Relaxed point defects in GeSn3O8 (P-421m)

Each is one defect in a periodic cell, named by the atoms that it adds and removes. Nearby atoms may have rearranged, and its site needn't be the most stable one. Unless it was free, the lattice is the bulk crystal's, which may come from another functional.

O in place of one Ge atom (Ge9O81Sn30, charge -3, atomic moments summing to 0.9 μB), loosely relaxed in r2SCAN:
120
Lattice="9.3493 -4.6747 0 4.6747 9.3493 0 0 0 12.4716" pbc="T T T"
O 8.388 -1.352 0.604
O 0.951 1.357 0.707
Sn 2.328 0.008 0.757
Sn 6.929 0.07 0.76
O 10.207 1.452 0.841
O 3.841 3.244 0.843
O 8.443 3.212 0.849
O 13.168 3.199 0.836
Sn 2.36 4.692 0.793
Sn 7.009 4.668 0.767
Sn 11.69 4.652 0.788
O 5.578 6.117 0.849
O 3.793 -1.451 0.857
O 5.53 1.492 0.855
O 10.2 6.123 0.85
O 8.629 -1.687 1.935
O 7.866 -3.809 2.295
Ge 4.674 -2.333 2.315
O 6.014 -0.95 2.295
O 10.848 -0.89 2.283
O 3.348 0.955 2.301
O 7.945 1.002 2.28
Ge 4.64 2.347 2.328
Ge 9.337 2.312 2.317
O 10.66 3.632 2.306
O 6.042 3.697 2.303
O 7.984 5.643 2.298
O 3.369 5.709 2.321
Ge 4.693 7.03 2.319
O 6.085 8.316 2.295
O 5.57 1.454 3.747
O 3.777 -1.454 3.751
Sn 2.317 0.011 3.846
Sn 11.662 -0.029 3.826
O 10.194 1.444 3.789
O 3.843 3.228 3.795
O 8.449 3.224 3.764
O 13.176 3.222 3.788
Sn 7.012 4.669 3.835
Sn 11.693 4.673 3.819
O 5.583 6.117 3.775
O 10.197 6.134 3.777
Sn 7.023 -0.001 3.859
O 0.929 1.332 3.941
O 8.495 -1.171 4.172
Sn 9.388 -2.378 5.361
Sn 4.655 -2.319 5.402
Sn 4.707 2.305 5.414
Sn 9.334 2.337 5.403
O 10.785 3.75 5.441
O 3.231 5.598 5.439
Sn 4.687 7 5.4
O 7.876 -3.776 5.469
O 10.885 -0.956 5.495
O 6.015 -0.841 5.487
O 3.33 0.838 5.487
O 7.768 1.088 5.508
O 6.125 3.76 5.46
O 7.915 5.575 5.455
O 6.2 8.326 5.493
O 10.24 1.416 7.03
O 13.135 3.236 7.036
O 3.819 3.256 7.043
O 5.549 6.059 7.043
O 10.247 6.089 7.025
O 3.77 -1.468 7.062
O 8.468 -1.434 7.058
Sn 2.346 -0.014 7.066
Sn 7.037 -0.013 7.062
O 0.899 1.396 7.059
O 5.591 1.426 7.07
O 8.494 3.29 7.053
Sn 2.355 4.668 7.065
Sn 7.018 4.671 7.076
Sn 11.694 4.669 7.061
Sn 9.35 -2.336 8.629
Sn 4.684 2.325 8.639
Sn 9.36 2.332 8.636
Sn 4.681 7.005 8.637
Sn 9.38 6.991 8.634
O 7.886 -3.797 8.714
O 6.158 -0.898 8.717
O 10.822 -0.884 8.715
O 3.248 0.853 8.703
O 7.91 0.876 8.719
O 6.152 3.776 8.715
O 10.824 3.779 8.714
O 3.207 5.569 8.715
O 7.895 5.556 8.717
O 6.164 8.419 8.703
O 3.731 -1.394 10.146
Ge 2.371 -0.036 10.142
O 1.008 1.318 10.095
O 8.41 -1.387 10.197
Ge 7.038 -0.019 10.158
Ge 11.684 -0.001 10.165
O 5.664 1.369 10.161
O 10.32 1.366 10.171
O 3.716 3.319 10.151
O 8.396 3.317 10.163
O 13.069 3.304 10.166
Ge 7.019 4.666 10.155
Ge 11.7 4.67 10.166
O 5.638 6.006 10.157
O 10.321 6.02 10.173
O 7.884 -3.809 11.589
O 6.101 -0.859 11.586
O 10.838 -0.879 11.588
O 3.281 0.833 11.559
O 7.862 0.912 11.588
O 6.142 3.783 11.592
O 10.811 3.782 11.607
O 7.892 5.547 11.597
O 3.226 5.562 11.602
O 6.202 8.392 11.556
Sn 9.464 -2.445 11.694
Sn 4.661 2.341 11.688
Sn 9.345 2.338 11.708
Sn 4.7 7.004 11.704
Sn 9.346 7.01 11.707

O in place of one Ge atom (Ge9O81Sn30, charge +1, atomic moments summing to 0.8 μB), loosely relaxed in r2SCAN:
120
Lattice="9.3493 -4.6747 0 4.6747 9.3493 0 0 0 12.4716" pbc="T T T"
O 8.566 -1.143 0.625
Sn 11.68 0.046 0.714
Sn 6.907 0.056 0.743
Sn 11.646 4.614 0.729
Sn 2.304 0.005 0.753
O 0.853 1.363 0.806
Sn 6.996 4.663 0.759
O 3.819 -1.436 0.872
O 10.2 1.435 0.868
O 5.486 1.492 0.867
O 3.72 3.231 0.873
O 8.46 3.212 0.858
O 13.146 3.205 0.873
O 5.522 6.102 0.862
O 10.219 6.112 0.859
O 7.858 -3.651 2.243
O 6.11 -1.01 2.301
O 3.282 0.993 2.304
O 7.941 0.998 2.286
Ge 9.325 2.34 2.315
Ge 4.613 2.376 2.316
O 6.01 3.7 2.299
O 10.698 3.655 2.296
O 3.255 5.625 2.299
O 7.965 5.644 2.295
Ge 4.702 7.017 2.305
Ge 9.347 6.988 2.296
O 6.082 8.322 2.309
O 10.636 -0.938 2.449
O 9.479 -1.71 2.667
O 13.15 3.208 3.747
O 10.248 6.1 3.723
O 3.849 -1.46 3.75
O 8.738 -1.229 3.787
Sn 2.383 -0.03 3.829
Sn 6.956 0.082 3.813
O 5.498 1.479 3.752
O 10.214 1.452 3.771
O 3.751 3.247 3.772
O 8.453 3.216 3.763
Sn 11.687 4.633 3.827
Sn 7 4.669 3.829
O 5.519 6.098 3.757
O 0.831 1.26 3.928
Sn 2.39 4.772 3.928
O 7.878 -3.729 5.421
O 6.192 -0.962 5.394
O 7.909 0.9 5.425
Sn 9.34 2.344 5.409
Sn 4.654 2.352 5.416
O 6.101 3.77 5.44
O 10.8 3.75 5.441
O 7.917 5.576 5.428
Sn 4.707 7.032 5.408
Sn 9.384 6.981 5.388
O 6.169 8.407 5.447
Sn 9.418 -2.397 5.461
O 10.834 -0.919 5.47
O 3.269 0.887 5.452
O 3.254 5.63 5.515
O 3.826 -1.438 7.005
O 8.482 -1.441 7.021
O 5.586 1.41 7.009
O 10.232 1.415 7.023
O 3.782 3.246 7.044
O 8.441 3.238 7.024
O 13.161 3.276 7.021
O 5.583 6.105 7.028
O 10.255 6.082 7.017
Sn 2.376 -0.023 7.076
Sn 7.025 -0.019 7.061
O 0.919 1.394 7.078
Sn 2.336 4.673 7.107
Sn 7.012 4.674 7.067
Sn 11.701 4.67 7.064
Sn 4.695 2.315 8.634
Sn 9.345 2.331 8.635
Sn 4.683 7.014 8.636
Sn 9.36 6.988 8.629
O 7.88 -3.788 8.706
Sn 9.348 -2.348 8.664
O 6.151 -0.914 8.694
O 10.804 -0.894 8.722
O 3.245 0.866 8.708
O 7.896 0.862 8.706
O 6.134 3.78 8.701
O 10.814 3.775 8.697
O 7.893 5.547 8.705
O 3.206 5.577 8.717
O 6.168 8.43 8.699
O 3.723 -1.38 10.149
Ge 2.358 -0.027 10.143
Ge 7.013 -0.035 10.145
Ge 11.681 -0.002 10.15
O 0.984 1.32 10.147
O 3.704 3.318 10.146
Ge 7.002 4.666 10.149
Ge 11.681 4.665 10.142
O 8.391 -1.392 10.197
O 10.299 1.343 10.169
O 5.651 1.351 10.172
O 8.364 3.302 10.162
O 13.064 3.32 10.16
O 5.636 6.015 10.16
O 10.31 6.013 10.167
O 7.856 -3.816 11.601
O 6.101 -0.882 11.592
O 10.83 -0.904 11.6
O 3.228 0.861 11.588
O 7.86 0.883 11.596
O 10.792 3.75 11.579
O 6.114 3.78 11.604
O 7.878 5.545 11.605
O 3.213 5.579 11.581
O 6.181 8.405 11.58
Sn 9.39 -2.435 11.723
Sn 9.323 2.32 11.693
Sn 4.631 2.35 11.684
Sn 4.688 7.017 11.69
Sn 9.335 7.003 11.694

O in place of one Sn atom (Ge10O81Sn29, charge -2), loosely relaxed in r2SCAN:
120
Lattice="9.3493 -4.6747 0 4.6747 9.3493 0 0 0 12.4716" pbc="T T T"
Sn 7.052 -0.04 0.749
O 8.511 -1.499 0.792
Sn 2.353 -0.023 0.785
Sn 11.679 -0.006 0.757
Sn 7.01 4.671 0.771
Sn 11.703 4.685 0.789
O 3.806 -1.476 0.888
O 0.91 1.436 0.881
O 5.601 1.461 0.865
O 10.235 1.468 0.861
O 3.803 3.217 0.877
O 8.462 3.204 0.86
O 13.144 3.213 0.875
O 5.541 6.111 0.879
O 10.234 6.13 0.873
O 7.984 -3.697 2.312
Ge 4.683 -2.34 2.322
Ge 9.363 -2.327 2.303
O 6.063 -0.982 2.291
O 10.731 -0.96 2.301
O 3.33 0.96 2.308
O 8.009 0.96 2.28
Ge 4.692 2.325 2.317
Ge 9.357 2.336 2.314
O 6.05 3.702 2.304
O 10.715 3.709 2.306
O 7.985 5.641 2.302
O 3.303 5.654 2.296
Ge 4.674 7.007 2.324
O 6.041 8.356 2.314
O 3.778 -1.464 3.736
O 8.488 -1.45 3.733
O 0.881 1.457 3.742
O 5.577 1.458 3.736
O 8.489 3.247 3.743
Sn 2.325 0.009 3.845
Sn 7.04 -0.005 3.83
O 10.238 1.467 3.761
O 3.821 3.221 3.757
O 13.13 3.217 3.763
Sn 2.369 4.689 3.849
Sn 7.011 4.679 3.839
Sn 11.678 4.685 3.845
O 5.531 6.108 3.766
O 10.219 6.138 3.77
O 7.883 -3.737 5.418
Sn 4.644 -2.295 5.406
O 10.844 -0.912 5.405
O 6.034 -0.835 5.409
O 3.297 0.857 5.427
O 7.828 1.046 5.391
Sn 4.696 2.309 5.402
Sn 9.351 2.36 5.403
O 6.112 3.774 5.441
O 7.928 5.57 5.447
Sn 4.656 7.016 5.419
O 6.146 8.377 5.413
Sn 9.384 -2.335 5.454
O 10.784 3.794 5.468
O 3.217 5.605 5.487
O 8.479 -1.237 6.79
O 0.886 1.38 6.939
O 3.721 -1.436 7.026
Sn 7.037 0.011 7.046
O 5.611 1.463 7.045
O 10.244 1.458 7.019
O 3.783 3.243 7.008
O 8.458 3.272 7.048
O 13.152 3.326 7.044
O 5.578 6.117 7.028
O 10.262 6.16 7.038
Sn 11.598 -0.077 7.122
Sn 2.275 0.041 7.086
Sn 6.996 4.677 7.076
Sn 11.726 4.763 7.071
Sn 4.633 -2.303 8.638
Sn 4.632 2.343 8.63
Sn 9.363 2.337 8.636
Sn 4.68 7.036 8.644
O 6.062 -0.826 8.694
O 3.285 0.819 8.717
O 7.893 0.878 8.738
O 6.12 3.794 8.716
O 10.849 3.845 8.712
O 3.256 5.599 8.689
O 7.889 5.554 8.718
O 6.186 8.394 8.729
O 7.871 -3.701 8.834
O 10.81 -0.832 8.781
O 8.424 -2.214 8.921
Ge 6.909 0.053 10.122
Ge 2.337 4.671 10.116
O 8.195 -1.561 10.151
O 3.7 -1.378 10.196
Ge 2.333 -0.002 10.174
O 1.065 1.249 10.22
O 5.649 1.413 10.174
O 10.356 1.447 10.179
O 3.729 3.311 10.197
O 8.378 3.319 10.167
O 13.047 3.333 10.193
Ge 6.998 4.674 10.159
Ge 11.654 4.677 10.224
O 5.642 6.026 10.183
O 10.299 6.054 10.181
O 7.886 -3.794 11.634
Sn 9.481 -2.444 11.611
O 6.097 -0.855 11.599
O 10.778 -0.848 11.595
O 7.934 0.8 11.556
O 6.142 3.783 11.616
O 10.78 3.812 11.645
O 3.217 5.549 11.603
O 7.892 5.543 11.616
O 3.296 0.822 11.657
Sn 4.672 2.332 11.723
Sn 9.338 2.329 11.7
Sn 4.677 7.004 11.712
Sn 9.337 7.01 11.716
O 6.187 8.382 11.661

O in place of one Sn atom (Ge10O81Sn29, charge -4), loosely relaxed in r2SCAN:
120
Lattice="9.3493 -4.6747 0 4.6747 9.3493 0 0 0 12.4716" pbc="T T T"
O 7.824 -1.834 0.323
Sn 11.603 -0.108 0.723
Sn 2.275 0.038 0.744
Sn 6.997 -0.035 0.709
Sn 7.013 4.677 0.748
Sn 11.808 4.841 0.683
O 10.171 6.123 0.846
O 3.764 -1.447 0.876
O 10.221 1.443 0.883
O 5.573 1.459 0.865
O 3.822 3.2 0.868
O 8.471 3.236 0.86
O 13.175 3.253 0.88
O 5.563 6.127 0.858
O 0.901 1.395 0.996
O 8.833 -1.17 1.214
O 10.747 3.737 2.243
Ge 4.671 -2.324 2.292
O 6.027 -0.963 2.319
O 3.356 0.947 2.327
O 7.936 1.051 2.295
Ge 4.697 2.312 2.306
Ge 9.374 2.367 2.288
O 6.059 3.697 2.298
O 3.312 5.639 2.262
O 7.974 5.653 2.3
Ge 4.665 6.996 2.292
O 6.068 8.311 2.339
O 7.995 -3.672 2.353
Ge 9.491 -2.426 2.367
O 10.861 -1.027 2.404
O 10.255 1.469 3.747
O 10.226 6.123 3.748
O 3.797 -1.476 3.766
Sn 2.359 -0.022 3.828
Sn 7.081 -0.024 3.801
O 5.593 1.439 3.762
O 3.857 3.229 3.774
O 13.13 3.194 3.759
O 8.511 3.251 3.758
Sn 2.399 4.701 3.84
Sn 7.019 4.67 3.819
Sn 11.681 4.665 3.803
O 5.532 6.093 3.766
O 8.527 -1.47 3.853
O 0.914 1.415 3.877
O 7.921 -3.789 5.439
Sn 4.698 -2.339 5.39
O 6.127 -0.9 5.422
O 3.268 0.876 5.443
O 7.945 0.905 5.429
Sn 4.703 2.311 5.387
Sn 9.374 2.333 5.389
O 6.136 3.759 5.428
O 10.798 3.771 5.436
O 7.926 5.577 5.423
Sn 4.674 7.014 5.394
O 6.114 8.427 5.438
Sn 9.358 -2.336 5.5
O 10.811 -0.901 5.452
O 3.244 5.585 5.467
O 3.739 -1.469 6.979
O 10.266 1.436 7.019
O 5.627 1.458 6.986
O 3.786 3.229 7.001
O 13.118 3.217 7.016
O 8.476 3.262 6.996
O 5.574 6.075 6.993
O 10.261 6.108 7.011
O 8.455 -1.448 7.102
Sn 2.32 0.007 7.07
Sn 7.041 -0.016 7.057
O 0.903 1.44 7.098
Sn 2.323 4.64 7.094
Sn 7.027 4.67 7.05
Sn 11.711 4.683 7.071
Sn 4.661 -2.319 8.616
O 6.006 -0.788 8.633
O 7.844 0.974 8.649
Sn 4.689 2.321 8.611
Sn 9.343 2.345 8.629
Sn 4.688 6.968 8.622
O 7.889 -3.824 8.699
O 10.802 -0.881 8.722
O 3.319 0.805 8.656
O 6.134 3.803 8.674
O 10.783 3.802 8.686
O 3.234 5.519 8.701
O 7.901 5.545 8.681
O 6.162 8.379 8.652
Sn 9.336 -2.348 8.915
O 3.632 -1.414 10.126
O 8.211 -1.275 10.091
Ge 2.319 -0.003 10.138
Ge 6.992 0.005 10.125
O 1.097 1.274 10.125
O 5.692 1.442 10.13
O 10.325 1.398 10.14
O 13.031 3.219 10.107
O 3.745 3.299 10.14
Ge 7.01 4.668 10.149
O 10.29 6.063 10.148
O 8.368 3.325 10.155
Ge 2.33 4.646 10.193
Ge 11.681 4.654 10.161
O 5.659 6.011 10.159
O 7.952 -3.927 11.464
O 10.829 -0.864 11.542
O 5.898 -0.694 11.521
O 3.284 0.806 11.601
O 7.847 0.939 11.6
O 6.131 3.787 11.603
O 10.765 3.778 11.619
O 3.251 5.57 11.628
O 7.891 5.557 11.594
O 6.174 8.39 11.601
Sn 4.65 -2.292 11.683
Sn 4.666 2.306 11.691
Sn 9.355 2.319 11.705
Sn 4.655 7.035 11.697

O in place of one Sn atom (Ge10O81Sn29, charge -1, atomic moments summing to 0.9 μB), loosely relaxed in r2SCAN:
120
Lattice="9.3493 -4.6747 0 4.6747 9.3493 0 0 0 12.4716" pbc="T T T"
Sn 7.047 -0.035 0.741
O 8.509 -1.494 0.805
Sn 2.359 -0.028 0.784
Sn 11.675 0.005 0.763
Sn 7.006 4.674 0.771
Sn 11.703 4.685 0.792
O 3.822 -1.467 0.876
O 0.915 1.435 0.897
O 5.589 1.456 0.854
O 10.225 1.468 0.86
O 3.791 3.22 0.882
O 8.452 3.201 0.859
O 13.146 3.22 0.873
O 5.536 6.113 0.875
O 10.238 6.13 0.869
O 7.988 -3.693 2.311
Ge 4.685 -2.341 2.319
Ge 9.365 -2.326 2.324
O 6.066 -0.984 2.284
O 10.721 -0.957 2.306
O 3.333 0.958 2.308
O 8.004 0.953 2.28
Ge 4.688 2.325 2.319
Ge 9.349 2.334 2.313
O 6.043 3.7 2.301
O 10.708 3.71 2.303
O 7.983 5.643 2.299
O 3.296 5.658 2.301
Ge 4.673 7.007 2.323
O 6.047 8.353 2.311
O 3.789 -1.458 3.736
O 5.58 1.46 3.745
O 8.47 3.229 3.748
O 8.484 -1.457 3.763
Sn 2.328 0.005 3.844
Sn 7.031 -0.01 3.826
O 0.886 1.458 3.755
O 10.232 1.469 3.758
O 3.806 3.219 3.76
O 13.134 3.223 3.762
Sn 7.008 4.677 3.835
Sn 11.678 4.686 3.833
O 5.528 6.107 3.764
O 10.221 6.138 3.767
Sn 2.355 4.689 3.853
O 7.877 -3.732 5.414
Sn 4.643 -2.302 5.404
O 6.051 -0.85 5.419
O 10.79 -0.88 5.427
O 3.288 0.863 5.43
O 7.872 0.975 5.417
Sn 4.684 2.318 5.399
Sn 9.348 2.352 5.401
O 6.11 3.77 5.441
O 10.778 3.787 5.448
O 7.922 5.572 5.445
Sn 4.658 7.014 5.413
O 6.15 8.376 5.417
Sn 9.387 -2.35 5.465
O 3.213 5.602 5.485
O 8.432 -1.314 6.895
O 3.737 -1.428 7.03
O 0.875 1.373 6.959
O 5.595 1.469 7.05
O 10.25 1.477 7.028
O 3.767 3.251 7.002
O 8.454 3.271 7.043
O 13.152 3.328 7.039
Sn 11.708 4.735 7.033
O 5.573 6.119 7.028
O 10.261 6.148 7.035
Sn 11.603 -0.054 7.126
Sn 2.28 0.038 7.08
Sn 7.007 0.021 7.055
Sn 6.991 4.678 7.073
Sn 4.638 -2.317 8.635
Sn 4.608 2.366 8.628
Sn 9.362 2.354 8.635
Sn 4.679 7.039 8.641
O 6.095 -0.853 8.707
O 3.273 0.83 8.718
O 7.884 0.887 8.736
O 6.114 3.795 8.716
O 10.874 3.874 8.71
O 3.25 5.608 8.696
O 7.883 5.556 8.716
O 6.178 8.41 8.731
O 7.85 -3.636 8.793
O 10.804 -0.826 8.775
O 8.683 -2.375 8.931
O 8.29 -1.629 10.046
Ge 11.673 0.008 10.119
Ge 6.883 0.101 10.113
O 3.717 -1.372 10.192
Ge 2.346 -0.012 10.169
O 1.064 1.263 10.245
O 5.618 1.424 10.171
O 10.353 1.461 10.173
O 3.713 3.325 10.199
O 8.38 3.327 10.165
O 13.058 3.362 10.187
Ge 6.992 4.68 10.158
Ge 11.655 4.676 10.237
O 5.637 6.034 10.181
O 10.302 6.039 10.177
O 7.938 0.795 11.535
O 7.886 -3.78 11.632
O 6.154 -0.888 11.563
O 10.765 -0.839 11.599
O 3.276 0.838 11.647
O 6.139 3.786 11.613
O 10.786 3.81 11.648
O 7.888 5.549 11.613
O 3.206 5.56 11.602
Sn 9.478 -2.433 11.661
Sn 9.337 2.335 11.702
Sn 4.656 2.351 11.726
Sn 4.673 7.009 11.711
Sn 9.347 7.002 11.711
O 6.186 8.392 11.651

O in place of one Sn atom (Ge10O81Sn29, charge -3, atomic moments summing to 0.9 μB), loosely relaxed in r2SCAN:
120
Lattice="9.3493 -4.6747 0 4.6747 9.3493 0 0 0 12.4716" pbc="T T T"
O 7.842 -1.909 0.341
Sn 11.642 -0.058 0.716
Sn 2.284 0.044 0.749
Sn 6.927 0.072 0.703
Sn 7.006 4.674 0.749
Sn 11.781 4.754 0.695
O 10.217 6.136 0.842
O 3.777 -1.447 0.876
O 5.538 1.512 0.863
O 10.22 1.45 0.881
O 3.806 3.22 0.876
O 8.459 3.222 0.862
O 13.176 3.229 0.882
O 5.567 6.125 0.861
O 0.912 1.414 0.998
O 8.752 -1.245 1.122
O 8.004 -3.682 2.334
Ge 4.679 -2.339 2.281
O 6.076 -0.975 2.267
O 3.353 0.955 2.328
O 7.961 1 2.276
Ge 4.67 2.339 2.319
Ge 9.375 2.365 2.289
O 6.048 3.703 2.303
O 10.74 3.732 2.257
O 3.313 5.64 2.276
O 7.988 5.642 2.296
Ge 4.679 6.996 2.298
O 6.073 8.322 2.334
Ge 9.524 -2.466 2.397
O 10.797 -0.996 2.368
O 3.83 -1.469 3.75
O 10.244 1.47 3.744
O 8.492 3.231 3.749
O 10.243 6.131 3.739
O 8.535 -1.486 3.808
Sn 2.372 -0.034 3.832
Sn 7.074 -0.03 3.804
O 5.591 1.441 3.751
O 3.827 3.228 3.778
O 13.138 3.2 3.758
Sn 2.372 4.698 3.836
Sn 7.02 4.671 3.821
Sn 11.697 4.672 3.81
O 5.544 6.102 3.764
O 0.931 1.41 3.898
O 7.92 -3.78 5.441
Sn 4.703 -2.345 5.39
O 6.138 -0.91 5.415
O 10.798 -0.893 5.45
O 3.274 0.871 5.443
O 7.949 0.893 5.42
Sn 4.697 2.313 5.389
Sn 9.37 2.336 5.389
O 6.128 3.761 5.425
O 10.796 3.777 5.432
O 7.931 5.574 5.421
Sn 4.676 7.01 5.394
O 6.129 8.415 5.438
Sn 9.357 -2.333 5.509
O 3.238 5.583 5.458
O 3.753 -1.462 6.977
O 10.263 1.441 7.016
O 5.629 1.454 6.983
O 3.782 3.231 7.001
O 13.123 3.223 7.013
O 8.466 3.255 6.994
O 5.57 6.075 6.996
O 10.262 6.106 7.012
O 8.454 -1.448 7.106
Sn 2.32 0.006 7.073
Sn 7.042 -0.015 7.057
Sn 11.67 -0.03 7.093
O 0.904 1.441 7.097
Sn 7.023 4.671 7.051
Sn 11.713 4.683 7.076
Sn 4.661 -2.322 8.615
O 6.018 -0.8 8.639
Sn 4.688 2.318 8.608
Sn 9.344 2.348 8.627
Sn 4.686 6.974 8.624
O 7.887 -3.815 8.71
O 10.792 -0.869 8.729
O 3.321 0.81 8.655
O 7.852 0.959 8.658
O 6.133 3.795 8.676
O 10.789 3.805 8.694
O 3.223 5.532 8.703
O 7.903 5.543 8.682
O 6.17 8.374 8.654
Sn 9.336 -2.341 8.919
O 3.652 -1.398 10.136
O 8.207 -1.29 10.137
Ge 2.321 0.003 10.133
Ge 6.989 0 10.117
O 1.093 1.271 10.123
O 5.681 1.429 10.145
O 10.316 1.399 10.141
O 13.044 3.24 10.117
O 3.731 3.31 10.125
Ge 7.009 4.667 10.146
Ge 11.667 -0.016 10.197
O 8.36 3.317 10.158
Ge 11.688 4.666 10.169
O 5.667 6.014 10.156
O 10.292 6.064 10.15
O 7.924 -3.916 11.503
O 10.832 -0.84 11.564
O 5.932 -0.714 11.561
O 3.285 0.816 11.606
O 7.857 0.924 11.609
O 6.124 3.788 11.601
O 10.76 3.766 11.613
O 7.894 5.55 11.599
O 3.268 5.588 11.617
O 6.187 8.399 11.608
Sn 4.651 -2.306 11.685
Sn 4.631 2.343 11.679
Sn 9.354 2.321 11.699
Sn 4.678 7.038 11.692

O in place of one Sn atom (Ge10O81Sn29, charge +1, atomic moments summing to 0.8 μB), loosely relaxed in r2SCAN:
120
Lattice="9.3493 -4.6747 0 4.6747 9.3493 0 0 0 12.4716" pbc="T T T"
O 8.464 -1.361 0.254
Sn 6.877 0.143 0.73
Sn 11.773 4.719 0.728
Sn 11.632 0.007 0.796
Sn 2.273 0.061 0.776
Sn 6.988 4.673 0.773
O 3.799 -1.432 0.874
O 10.19 1.45 0.854
O 5.47 1.537 0.854
O 3.735 3.249 0.909
O 8.44 3.215 0.881
O 13.172 3.221 0.882
O 5.536 6.115 0.874
O 10.253 6.133 0.857
O 0.876 1.468 0.963
O 6.126 -1.002 2.243
O 8 -3.653 2.313
O 10.656 -0.972 2.33
O 8.006 0.914 2.25
O 3.323 0.965 2.338
Ge 4.64 2.352 2.348
Ge 9.368 2.362 2.304
O 6.019 3.7 2.316
O 10.741 3.717 2.265
O 7.983 5.643 2.302
O 3.278 5.655 2.317
Ge 4.682 7.004 2.325
Ge 9.356 6.994 2.294
O 6.071 8.34 2.334
Ge 9.544 -2.531 2.441
O 8.461 3.204 3.749
O 10.251 6.126 3.747
O 3.868 -1.464 3.758
O 8.524 -1.518 3.752
Sn 7.062 -0.043 3.819
Sn 11.674 0.007 3.849
O 5.584 1.431 3.753
O 10.214 1.458 3.751
O 3.779 3.213 3.795
O 13.153 3.226 3.768
Sn 7.011 4.67 3.838
Sn 11.689 4.668 3.821
O 5.539 6.105 3.771
Sn 2.398 -0.067 3.861
O 0.95 1.381 3.915
O 6.163 -0.938 5.448
O 7.938 0.872 5.447
Sn 4.7 2.303 5.402
Sn 9.349 2.337 5.4
O 6.116 3.753 5.447
O 10.788 3.766 5.447
O 7.929 5.573 5.446
Sn 4.67 7.001 5.405
Sn 9.385 6.989 5.406
O 7.914 -3.778 5.453
Sn 9.336 -2.343 5.47
O 10.753 -0.9 5.458
O 3.289 0.857 5.469
O 3.207 5.593 5.458
O 6.157 8.38 5.465
O 3.832 -1.439 7.046
O 10.221 1.423 7.046
O 3.738 3.237 6.997
O 8.435 3.233 7.028
O 13.144 3.246 7.037
O 5.557 6.077 7.026
O 10.289 6.096 7.036
O 8.457 -1.455 7.128
Sn 2.359 -0.038 7.076
Sn 7.025 -0.01 7.086
Sn 11.651 -0.007 7.069
O 0.919 1.403 7.061
O 5.585 1.423 7.058
Sn 7.01 4.673 7.067
Sn 11.711 4.661 7.078
Sn 4.624 2.391 8.607
Sn 9.341 2.361 8.64
Sn 4.68 6.984 8.635
Sn 9.381 6.966 8.642
O 7.912 -3.778 8.748
Sn 9.397 -2.411 8.703
O 10.756 -0.901 8.749
O 3.205 0.887 8.727
O 6.115 3.797 8.705
O 10.82 3.805 8.725
O 3.178 5.558 8.694
O 7.885 5.554 8.71
O 6.165 8.415 8.716
O 6.173 -0.894 8.771
O 7.882 0.87 8.766
O 3.661 3.361 10.14
O 3.739 -1.394 10.16
Ge 2.408 -0.098 10.172
Ge 11.658 0.054 10.151
Ge 6.827 0.184 10.171
O 1.063 1.267 10.191
O 10.282 1.376 10.174
O 5.538 1.457 10.168
O 8.362 3.329 10.161
O 13.054 3.265 10.155
Ge 6.993 4.677 10.161
Ge 11.697 4.656 10.192
O 5.63 6.018 10.175
O 10.319 6.034 10.19
O 8.406 -1.324 10.42
O 7.929 -3.853 11.539
O 8.996 -1.763 11.613
O 10.869 -0.869 11.581
O 6.056 -0.8 11.584
O 3.226 0.868 11.601
O 7.797 0.985 11.581
O 6.101 3.796 11.61
O 10.799 3.773 11.625
O 7.876 5.548 11.613
O 3.193 5.562 11.622
O 6.17 8.427 11.606
Sn 4.558 2.432 11.714
Sn 9.331 2.38 11.711
Sn 4.674 7.017 11.715
Sn 9.339 6.996 11.725
